Relaxed surfaces of P3Sc3SLi2 (R3m)

Miller indices refer to the conventional cell with roughly a = 3.8 Å, c = 36.9 Å. A slab's termination, or an adsorbate's site, needn't be the most stable one. Unless it was free, the lattice is the bulk crystal's, which may come from another functional.

A (0001) slab (2 Li, 3 P, 1 S and 3 Sc atoms), relaxed in r2SCAN with the first 3 atoms held:
9
Lattice="3.8209 0 0 -1.9104 3.309 0 0 0 25.876" pbc="T T F"
P 0 0 11.382
Sc 0 2.206 12.797
P 1.91 1.103 14.428
Li 0 0 7.406
P 0 2.206 8.357
Sc 1.91 1.103 9.735
Sc 0 0 15.796
S 0 2.206 17.463
Li 1.91 1.103 18.196
